Relaxed structures from a DFT study of CH3CH2CH2CH3 adsorbed on Al-terminated γ-TiAl(110)

They can include metastable forms and reference structures, such as a clean host or a free molecule. Learned potentials proposed many of the starting structures, and made any amorphous part.

A slab (Al48C4H10Ti36), relaxed in rev-vdW-DF2 with the first 48 atoms held:
98
Lattice="12.1905 0 0 -4.0635 11.2331 0 0 0 27.5" pbc="T T F"
Al 0 1.404 6
Al 4.064 1.404 6
Al 8.127 1.404 6
Al 0 4.212 6
Al 4.064 4.212 6
Al 8.127 4.212 6
Al 0 7.021 6
Al 4.064 7.021 6
Al 8.127 7.021 6
Al 0 9.829 6
Al 4.064 9.829 6
Al 8.127 9.829 6
Ti 2.032 0 7.404
Ti 6.095 0 7.404
Ti 10.159 0 7.404
Ti 2.032 2.808 7.404
Ti 6.095 2.808 7.404
Ti 10.159 2.808 7.404
Ti -2.032 5.617 7.404
Ti 2.032 5.617 7.404
Ti 6.095 5.617 7.404
Ti -2.032 8.425 7.404
Ti 2.032 8.425 7.404
Ti 6.095 8.425 7.404
Al 0 1.404 8.808
Al 4.064 1.404 8.808
Al 8.127 1.404 8.808
Al 0 4.212 8.808
Al 4.064 4.212 8.808
Al 8.127 4.212 8.808
Al 0 7.021 8.808
Al 4.064 7.021 8.808
Al 8.127 7.021 8.808
Al 0 9.829 8.808
Al 4.064 9.829 8.808
Al 8.127 9.829 8.808
Ti 2.032 0 10.212
Ti 6.095 0 10.212
Ti 10.159 0 10.212
Ti 2.032 2.808 10.212
Ti 6.095 2.808 10.212
Ti 10.159 2.808 10.212
Ti -2.032 5.617 10.212
Ti 2.032 5.617 10.212
Ti 6.095 5.617 10.212
Ti -2.032 8.425 10.212
Ti 2.032 8.425 10.212
Ti 6.095 8.425 10.212
Al 0 1.404 11.637
Al 4.063 1.405 11.635
Al 8.128 1.405 11.636
Al 0 4.212 11.637
Al 4.064 4.213 11.637
Al 8.127 4.213 11.637
Al 0 7.02 11.636
Al 4.064 7.021 11.636
Al 8.127 7.021 11.638
Al -0.001 9.829 11.634
Al 4.064 9.829 11.635
Al 8.127 9.829 11.638
Ti 6.094 0.001 13.043
Ti 6.095 2.809 13.048
Ti 2.032 5.617 13.049
Ti 2.032 8.425 13.044
Ti 2.035 0 13.051
Ti 10.157 0 13.051
Ti 2.032 2.808 13.05
Ti 10.159 2.808 13.05
Ti -2.032 5.617 13.05
Ti 6.095 5.618 13.051
Ti -2.03 8.426 13.051
Ti 6.093 8.426 13.052
Al 0.001 1.404 14.371
Al 4.065 1.405 14.366
Al 8.125 1.405 14.369
Al 0.001 4.213 14.371
Al 4.064 4.213 14.372
Al 8.126 4.213 14.371
Al 0.002 7.021 14.369
Al 4.061 7.022 14.369
Al 8.127 7.022 14.371
Al 0.004 9.829 14.368
Al 4.059 9.831 14.368
Al 8.128 9.83 14.371
H 5.697 1.032 17.105
H 2.149 7.841 17.106
H 0.644 9.932 17.086
H 3.127 10.174 17.102
H 4.13 0.983 17.95
C 5.168 0.618 17.979
H 3.69 7.888 17.993
C 2.652 8.256 17.995
C 2.593 9.781 17.991
C 1.168 10.327 17.981
H 0.614 9.925 18.849
H 5.644 1.035 18.881
H 2.152 7.842 18.884
H 3.133 10.184 18.866

A slab (Al48C4H10Ti36), relaxed in rev-vdW-DF2 with the first 48 atoms held:
98
Lattice="12.1905 0 0 -4.0635 11.2331 0 0 0 27.5" pbc="T T F"
Al 0 1.404 6
Al 4.064 1.404 6
Al 8.127 1.404 6
Al 0 4.212 6
Al 4.064 4.212 6
Al 8.127 4.212 6
Al 0 7.021 6
Al 4.064 7.021 6
Al 8.127 7.021 6
Al 0 9.829 6
Al 4.064 9.829 6
Al 8.127 9.829 6
Ti 2.032 0 7.404
Ti 6.095 0 7.404
Ti 10.159 0 7.404
Ti 2.032 2.808 7.404
Ti 6.095 2.808 7.404
Ti 10.159 2.808 7.404
Ti -2.032 5.617 7.404
Ti 2.032 5.617 7.404
Ti 6.095 5.617 7.404
Ti -2.032 8.425 7.404
Ti 2.032 8.425 7.404
Ti 6.095 8.425 7.404
Al 0 1.404 8.808
Al 4.064 1.404 8.808
Al 8.127 1.404 8.808
Al 0 4.212 8.808
Al 4.064 4.212 8.808
Al 8.127 4.212 8.808
Al 0 7.021 8.808
Al 4.064 7.021 8.808
Al 8.127 7.021 8.808
Al 0 9.829 8.808
Al 4.064 9.829 8.808
Al 8.127 9.829 8.808
Ti 2.032 0 10.212
Ti 6.095 0 10.212
Ti 10.159 0 10.212
Ti 2.032 2.808 10.212
Ti 6.095 2.808 10.212
Ti 10.159 2.808 10.212
Ti -2.032 5.617 10.212
Ti 2.032 5.617 10.212
Ti 6.095 5.617 10.212
Ti -2.032 8.425 10.212
Ti 2.032 8.425 10.212
Ti 6.095 8.425 10.212
Al 0 1.405 11.636
Al 4.064 1.405 11.637
Al 8.127 1.405 11.637
Al 0 4.213 11.637
Al 4.064 4.213 11.637
Al 8.127 4.213 11.637
Al 0 7.021 11.637
Al 4.063 7.021 11.636
Al 8.128 7.021 11.634
Al 0 9.83 11.637
Al 4.063 9.829 11.637
Al 8.128 9.83 11.633
Ti 2.031 0.002 13.049
Ti 10.159 0 13.049
Ti 10.158 2.809 13.05
Ti -2.032 5.617 13.049
Ti 6.097 5.619 13.047
Ti -2.032 8.427 13.047
Ti 6.098 8.426 13.047
Ti 6.095 0.001 13.05
Ti 2.032 2.81 13.05
Ti 6.096 2.809 13.051
Ti 2.031 5.618 13.05
Ti 2.031 8.426 13.05
Al 0 1.405 14.369
Al 4.064 1.406 14.371
Al 8.128 1.404 14.372
Al -0.001 4.214 14.371
Al 4.065 4.215 14.371
Al 8.127 4.215 14.371
Al -0.002 7.022 14.371
Al 4.064 7.022 14.368
Al 8.13 7.023 14.365
Al -0.002 9.83 14.371
Al 4.065 9.829 14.37
Al 8.127 9.831 14.362
H 6.063 8.455 16.868
H 6.074 5.862 17.008
H 8.201 9.796 17.245
H 8.195 7.224 17.269
H 6.75 10.679 17.773
C 6.556 8.5 17.858
C 6.587 5.954 17.979
C 7.403 7.242 18.046
C 7.366 9.789 17.969
H 7.221 5.063 18.105
H 5.742 8.506 18.605
H 5.818 5.933 18.767
H 7.939 7.3 19.009
H 7.812 9.896 18.97

A slab (Al48C4H10Ti36), relaxed in rev-vdW-DF2 with the first 48 atoms held:
98
Lattice="12.1905 0 0 -4.0635 11.2331 0 0 0 27.5" pbc="T T F"
Al 0 1.404 6
Al 4.064 1.404 6
Al 8.127 1.404 6
Al 0 4.212 6
Al 4.064 4.212 6
Al 8.127 4.212 6
Al 0 7.021 6
Al 4.064 7.021 6
Al 8.127 7.021 6
Al 0 9.829 6
Al 4.064 9.829 6
Al 8.127 9.829 6
Ti 2.032 0 7.404
Ti 6.095 0 7.404
Ti 10.159 0 7.404
Ti 2.032 2.808 7.404
Ti 6.095 2.808 7.404
Ti 10.159 2.808 7.404
Ti -2.032 5.617 7.404
Ti 2.032 5.617 7.404
Ti 6.095 5.617 7.404
Ti -2.032 8.425 7.404
Ti 2.032 8.425 7.404
Ti 6.095 8.425 7.404
Al 0 1.404 8.808
Al 4.064 1.404 8.808
Al 8.127 1.404 8.808
Al 0 4.212 8.808
Al 4.064 4.212 8.808
Al 8.127 4.212 8.808
Al 0 7.021 8.808
Al 4.064 7.021 8.808
Al 8.127 7.021 8.808
Al 0 9.829 8.808
Al 4.064 9.829 8.808
Al 8.127 9.829 8.808
Ti 2.032 0 10.212
Ti 6.095 0 10.212
Ti 10.159 0 10.212
Ti 2.032 2.808 10.212
Ti 6.095 2.808 10.212
Ti 10.159 2.808 10.212
Ti -2.032 5.617 10.212
Ti 2.032 5.617 10.212
Ti 6.095 5.617 10.212
Ti -2.032 8.425 10.212
Ti 2.032 8.425 10.212
Ti 6.095 8.425 10.212
Al 0 1.405 11.637
Al 4.063 1.404 11.637
Al 8.127 1.405 11.637
Al 0 4.213 11.637
Al 4.064 4.212 11.636
Al 8.127 4.213 11.637
Al 0 7.021 11.637
Al 4.064 7.021 11.633
Al 8.127 7.021 11.636
Al 0 9.829 11.637
Al 4.064 9.83 11.633
Al 8.127 9.83 11.636
Ti 6.097 -0.001 13.05
Ti 10.158 0.001 13.048
Ti 6.095 2.808 13.05
Ti 10.159 2.81 13.05
Ti 2.034 5.618 13.047
Ti 6.095 5.616 13.048
Ti 2.035 8.425 13.048
Ti 6.095 8.426 13.046
Ti 2.031 0 13.051
Ti 2.032 2.809 13.05
Ti -2.033 5.618 13.05
Ti -2.033 8.425 13.05
Al 0 1.405 14.371
Al 4.064 1.403 14.372
Al 8.127 1.404 14.37
Al 0.001 4.214 14.37
Al 4.063 4.213 14.37
Al 8.126 4.213 14.37
Al 0.001 7.022 14.368
Al 4.067 7.021 14.364
Al 8.124 7.021 14.371
Al 0.002 9.828 14.371
Al 4.065 9.83 14.362
Al 8.124 9.829 14.371
H 2.173 8.493 16.931
H 1.919 5.909 17.001
H 4.181 7.032 17.194
H 4.457 9.589 17.223
C 2.481 5.917 17.948
C 2.716 8.456 17.894
H 3.141 10.604 17.861
H 3.022 4.961 18.02
C 3.431 7.111 18.009
C 3.667 9.646 17.994
H 1.946 8.528 18.682
H 1.751 5.953 18.772
H 4.015 7.083 18.946
H 4.176 9.671 18.97

A slab (Al48C4H10Ti36), relaxed in rev-vdW-DF2 with the first 48 atoms held:
98
Lattice="12.1905 0 0 -4.0635 11.2331 0 0 0 27.5" pbc="T T F"
Al 0 1.404 6
Al 4.064 1.404 6
Al 8.127 1.404 6
Al 0 4.212 6
Al 4.064 4.212 6
Al 8.127 4.212 6
Al 0 7.021 6
Al 4.064 7.021 6
Al 8.127 7.021 6
Al 0 9.829 6
Al 4.064 9.829 6
Al 8.127 9.829 6
Ti 2.032 0 7.404
Ti 6.095 0 7.404
Ti 10.159 0 7.404
Ti 2.032 2.808 7.404
Ti 6.095 2.808 7.404
Ti 10.159 2.808 7.404
Ti -2.032 5.617 7.404
Ti 2.032 5.617 7.404
Ti 6.095 5.617 7.404
Ti -2.032 8.425 7.404
Ti 2.032 8.425 7.404
Ti 6.095 8.425 7.404
Al 0 1.404 8.808
Al 4.064 1.404 8.808
Al 8.127 1.404 8.808
Al 0 4.212 8.808
Al 4.064 4.212 8.808
Al 8.127 4.212 8.808
Al 0 7.021 8.808
Al 4.064 7.021 8.808
Al 8.127 7.021 8.808
Al 0 9.829 8.808
Al 4.064 9.829 8.808
Al 8.127 9.829 8.808
Ti 2.032 0 10.212
Ti 6.095 0 10.212
Ti 10.159 0 10.212
Ti 2.032 2.808 10.212
Ti 6.095 2.808 10.212
Ti 10.159 2.808 10.212
Ti -2.032 5.617 10.212
Ti 2.032 5.617 10.212
Ti 6.095 5.617 10.212
Ti -2.032 8.425 10.212
Ti 2.032 8.425 10.212
Ti 6.095 8.425 10.212
Al -0.001 1.405 11.636
Al 4.064 1.404 11.637
Al 8.127 1.405 11.636
Al 0 4.213 11.637
Al 4.063 4.212 11.637
Al 8.127 4.212 11.637
Al 0 7.021 11.637
Al 4.063 7.02 11.637
Al 8.127 7.02 11.633
Al 0.001 9.829 11.637
Al 4.064 9.829 11.636
Al 8.126 9.829 11.633
Ti 2.03 0 13.046
Ti 10.159 0.001 13.047
Ti 2.031 2.809 13.05
Ti 6.095 2.808 13.05
Ti 10.159 2.809 13.049
Ti -2.033 5.618 13.049
Ti 6.096 5.616 13.049
Ti -2.035 8.426 13.047
Ti 6.096 8.424 13.047
Ti 6.097 0 13.05
Ti 2.032 5.618 13.051
Ti 2.033 8.425 13.051
Al 0 1.404 14.368
Al 4.062 1.403 14.37
Al 8.128 1.404 14.37
Al 0 4.213 14.372
Al 4.063 4.212 14.371
Al 8.127 4.213 14.37
Al -0.002 7.022 14.371
Al 4.066 7.021 14.371
Al 8.127 7.021 14.364
Al -0.001 9.829 14.368
Al 4.067 9.829 14.371
Al 8.123 9.829 14.362
H -2.067 8.644 16.916
H 1.984 0.006 16.984
H 7.974 7.311 17.238
H 7.976 9.884 17.185
H 9.399 6.447 17.861
C -2.602 8.628 17.884
C -2.642 11.177 17.93
H 0.781 0.837 17.994
C 8.774 7.342 17.999
C -3.457 9.889 17.997
H -1.822 8.647 18.665
H -1.914 11.226 18.755
H 8.152 9.857 18.936
H 8.283 7.267 18.981

A slab (Al48C4H10Ti36), relaxed in rev-vdW-DF2 with the first 48 atoms held:
98
Lattice="12.1905 0 0 -4.0635 11.2331 0 0 0 27.5" pbc="T T F"
Al 0 1.404 6
Al 4.064 1.404 6
Al 8.127 1.404 6
Al 0 4.212 6
Al 4.064 4.212 6
Al 8.127 4.212 6
Al 0 7.021 6
Al 4.064 7.021 6
Al 8.127 7.021 6
Al 0 9.829 6
Al 4.064 9.829 6
Al 8.127 9.829 6
Ti 2.032 0 7.404
Ti 6.095 0 7.404
Ti 10.159 0 7.404
Ti 2.032 2.808 7.404
Ti 6.095 2.808 7.404
Ti 10.159 2.808 7.404
Ti -2.032 5.617 7.404
Ti 2.032 5.617 7.404
Ti 6.095 5.617 7.404
Ti -2.032 8.425 7.404
Ti 2.032 8.425 7.404
Ti 6.095 8.425 7.404
Al 0 1.404 8.808
Al 4.064 1.404 8.808
Al 8.127 1.404 8.808
Al 0 4.212 8.808
Al 4.064 4.212 8.808
Al 8.127 4.212 8.808
Al 0 7.021 8.808
Al 4.064 7.021 8.808
Al 8.127 7.021 8.808
Al 0 9.829 8.808
Al 4.064 9.829 8.808
Al 8.127 9.829 8.808
Ti 2.032 0 10.212
Ti 6.095 0 10.212
Ti 10.159 0 10.212
Ti 2.032 2.808 10.212
Ti 6.095 2.808 10.212
Ti 10.159 2.808 10.212
Ti -2.032 5.617 10.212
Ti 2.032 5.617 10.212
Ti 6.095 5.617 10.212
Ti -2.032 8.425 10.212
Ti 2.032 8.425 10.212
Ti 6.095 8.425 10.212
Al 0 1.404 11.637
Al 4.063 1.405 11.635
Al 8.128 1.405 11.635
Al 0 4.212 11.637
Al 4.064 4.213 11.637
Al 8.127 4.213 11.637
Al 0 7.02 11.636
Al 4.064 7.02 11.635
Al 8.127 7.021 11.638
Al -0.001 9.829 11.635
Al 4.064 9.829 11.634
Al 8.127 9.829 11.638
Ti 6.096 0.001 13.043
Ti 6.095 2.809 13.048
Ti 10.159 2.809 13.05
Ti 2.032 5.616 13.048
Ti 2.033 8.425 13.043
Ti 2.035 -0.001 13.052
Ti 10.156 0 13.05
Ti 2.032 2.807 13.05
Ti -2.032 5.617 13.05
Ti 6.095 5.618 13.05
Ti -2.029 8.425 13.051
Ti 6.092 8.426 13.052
Al 0 1.403 14.37
Al 4.066 1.404 14.368
Al 8.126 1.405 14.367
Al 0.001 4.213 14.371
Al 4.064 4.212 14.372
Al 8.126 4.213 14.371
Al 0.003 7.021 14.369
Al 4.062 7.021 14.368
Al 8.127 7.022 14.371
Al 0.006 9.829 14.368
Al 4.06 9.83 14.367
Al 8.127 9.829 14.371
H 5.992 0.924 17.093
H 2.327 7.719 17.091
H 0.887 9.851 17.077
H 3.375 10.026 17.076
C 5.467 0.521 17.974
H 4.438 0.913 17.958
H 3.885 7.726 17.952
C 2.857 8.12 17.971
C 2.837 9.646 17.969
C 1.425 10.228 17.97
H 0.869 9.838 18.841
H 3.396 10.034 18.838
H 5.963 0.923 18.871
H 2.361 7.718 18.869
